Relaxed point defects in Hf3Zr6C6Pb2 (P-31m)

Each is one defect in a periodic cell, named by the atoms that it adds and removes. Nearby atoms may have rearranged, and its site needn't be the most stable one. Unless it was free, the lattice is the bulk crystal's, which may come from another functional.

One interstitial He atom (C6HeHf3Pb2Zr6, net moment 0.6 μB), relaxed in r2SCAN with the lattice free:
18
Lattice="2.8833 5.0181 -0.2815 2.8843 -5.0176 -0.2816 0.9974 0.0002 -10.2376" pbc="T T T"
Hf 3.86 -1.766 -10.442
Hf 3.86 1.568 -10.442
Hf 3.868 4.919 -10.442
C 4.949 -0.099 -9.163
C 2.079 -1.783 -8.881
C 2.079 1.585 -8.881
Zr 3.144 -3.436 -7.821
Zr 3.158 -0.099 -7.824
Zr 3.144 3.238 -7.821
Pb 4.353 -1.765 -5.438
Pb 4.353 1.567 -5.438
He 1.64 -0.099 -4.346
Zr 3.561 -3.405 -2.815
Zr 3.621 -0.099 -2.831
Zr 3.56 3.206 -2.815
C 4.659 -1.768 -1.726
C 4.659 1.57 -1.726
C 1.765 -0.099 -1.505
